Relaxed point defects in BeHgZn2Te4 (P-4m2)

Each is one defect in a periodic cell, named by the atoms that it adds and removes. Nearby atoms may have rearranged, and its site needn't be the most stable one. Unless it was free, the lattice is the bulk crystal's, which may come from another functional.

One interstitial H atom (Be6HHg6Te24Zn12, charge +1), loosely relaxed in r2SCAN+rVV10:
49
Lattice="-8.5455 4.2728 0 -8.5455 -8.5455 0 4.2728 0 12.3307" pbc="T T T"
Be -12.854 -4.296 0.007
Be -8.6 -0.043 0.021
Be -4.299 -0.019 0
Be -8.574 4.238 0.013
Te -8.571 -6.43 1.288
Te -8.587 -2.173 1.317
Te -4.28 -2.155 1.268
Te -12.866 -2.149 1.276
Te -8.576 2.107 1.306
Te -4.304 2.112 1.296
Zn -10.7 -6.438 2.799
Zn -6.456 -6.432 2.813
Zn -10.752 -2.139 2.815
Zn -6.409 -2.122 2.784
Zn -2.17 -2.149 2.829
Zn -6.442 2.136 2.831
Te -10.808 -4.293 4.318
Te -6.257 -4.276 4.291
Te -10.656 -0.016 4.347
Te -6.419 -0.01 4.339
Te -2.183 -0.008 4.337
Te -14.921 -4.274 4.352
Hg -8.516 -3.749 5.685
Hg -0.012 -0.239 6.015
Hg -12.854 -4.295 6.245
Hg -4.17 -4.258 6.201
Hg -8.52 -0.075 6.167
Hg -4.3 -0.015 6.15
H -8.694 -5.218 7.365
Te -4.318 -6.404 7.985
Te -8.57 -2.226 7.994
Te -0.022 -2.202 7.977
Te -4.289 -2.132 7.978
Te -4.298 2.094 7.992
Te -8.595 -6.718 8.121
Zn -10.745 -2.186 9.488
Zn -6.406 -2.179 9.489
Zn -2.166 -2.168 9.487
Zn -6.434 2.101 9.492
Zn -6.385 -6.427 9.561
Zn -2.245 2.074 9.58
Te -10.717 -4.307 11.045
Te -2.169 -4.313 11.013
Te -6.45 -0.04 11.023
Te 2.114 -0.04 11.042
Te -6.442 -4.291 11.052
Te -2.187 -0.067 11.073
Be -4.295 -4.291 12.329
Be -0.04 -4.292 12.306

One interstitial H atom (Be6HHg6Te24Zn12, charge -1), loosely relaxed in r2SCAN+rVV10:
49
Lattice="-8.5455 4.2728 0 -8.5455 -8.5455 0 4.2728 0 12.3307" pbc="T T T"
Be -0.918 -0.061 0.609
Te -4.3 -2.147 1.238
Te -8.551 -6.385 1.318
Te -12.776 -2.153 1.286
Te -8.52 -2.162 1.298
Te -8.436 2.027 1.257
Te -4.205 2.119 1.282
H -1.953 -0.103 1.527
Zn -2.086 -1.603 2.545
Zn -6.388 -6.437 2.8
Zn -6.38 -2.162 2.837
Zn -6.325 2.112 2.814
Zn -10.651 -6.303 2.901
Zn -10.665 -1.993 2.85
Te -10.661 0.235 4.204
Te -14.909 -4.301 4.329
Te -6.338 -4.312 4.343
Te -6.327 -0.019 4.347
Te -10.665 -4.133 4.375
Te -2.079 0.144 4.5
Hg -8.595 -0.04 6.011
Hg -4.099 -4.387 6.09
Hg -8.488 -4.281 6.121
Hg -12.797 -4.299 6.174
Hg -4.253 -0.038 6.229
Hg 0.117 -0.026 6.21
Te -4.232 -2.22 7.946
Te 0.047 -2.214 7.928
Te -8.481 -2.115 7.904
Te -8.485 -6.395 7.954
Te -4.179 -6.438 7.994
Te -4.214 2.137 8.01
Zn -6.348 -6.386 9.442
Zn -6.371 -2.157 9.439
Zn -2.088 -2.165 9.44
Zn -10.554 -2.227 9.497
Zn -6.385 2.095 9.454
Zn -2.051 2.208 9.508
Te 1.979 -0.014 10.931
Te -6.325 -4.278 11.01
Te -2.098 -4.302 11
Te -6.403 -0.036 11.01
Te -2.188 -0.017 10.958
Te -10.556 -4.275 11.063
Be -8.467 -4.294 12.264
Be -4.225 -4.284 12.314
Be -4.273 -0.064 12.292
Be -8.535 -0.028 12.314
Be -0.094 -0.009 12.255

One interstitial H atom (Be6HHg6Te24Zn12, atomic moments summing to 0.6 μB), relaxed in r2SCAN+rVV10:
49
Lattice="-8.5455 4.2728 0 -8.5455 -8.5455 0 4.2728 0 12.3307" pbc="T T T"
Be -8.583 -4.274 0.004
Be -8.618 -0.034 0.041
Be -8.557 4.244 0.041
Te -12.856 -2.137 1.249
Te -8.577 -6.417 1.3
Te -8.602 -2.157 1.329
Te -4.279 -2.128 1.258
Te -8.566 2.113 1.334
Te -4.324 2.123 1.27
Zn -10.737 -6.4 2.786
Zn -6.43 -6.414 2.796
Zn -10.765 -2.082 2.828
Zn -6.414 -2.074 2.771
Zn -2.174 -2.117 2.836
Zn -6.432 2.147 2.864
Te -6.252 -4.232 4.2
Te -10.778 -4.248 4.252
Te -2.164 0.031 4.344
Te -14.932 -4.245 4.365
Te -10.653 0.026 4.366
Te -6.433 0.002 4.364
Hg -8.472 -4.249 5.813
Hg -0.002 -0.156 6.08
Hg -12.768 -4.272 6.191
Hg -4.242 -4.25 6.158
Hg -8.535 -0.14 6.215
Hg -4.287 -0.018 6.157
H -8.551 -5.435 7.195
Te -4.313 -6.391 7.968
Te -8.594 -2.277 7.975
Te -0.04 -2.229 7.977
Te -4.315 -2.131 7.981
Te -4.314 2.125 7.975
Te -8.592 -6.897 8.318
Zn -10.717 -2.133 9.469
Zn -6.471 -2.134 9.462
Zn -2.183 -2.144 9.483
Zn -6.452 2.131 9.486
Zn -6.359 -6.432 9.57
Zn -2.277 2.097 9.58
Te -10.726 -4.275 11.032
Te -6.438 -4.269 11.03
Te -2.187 -4.277 11.023
Te -6.448 -0.011 11.022
Te -2.228 -0.053 11.087
Te 2.154 -0.038 11.076
Be -8.58 -4.283 12.307
Be -0.047 -4.269 12.296
Be -0.031 -0.006 12.308
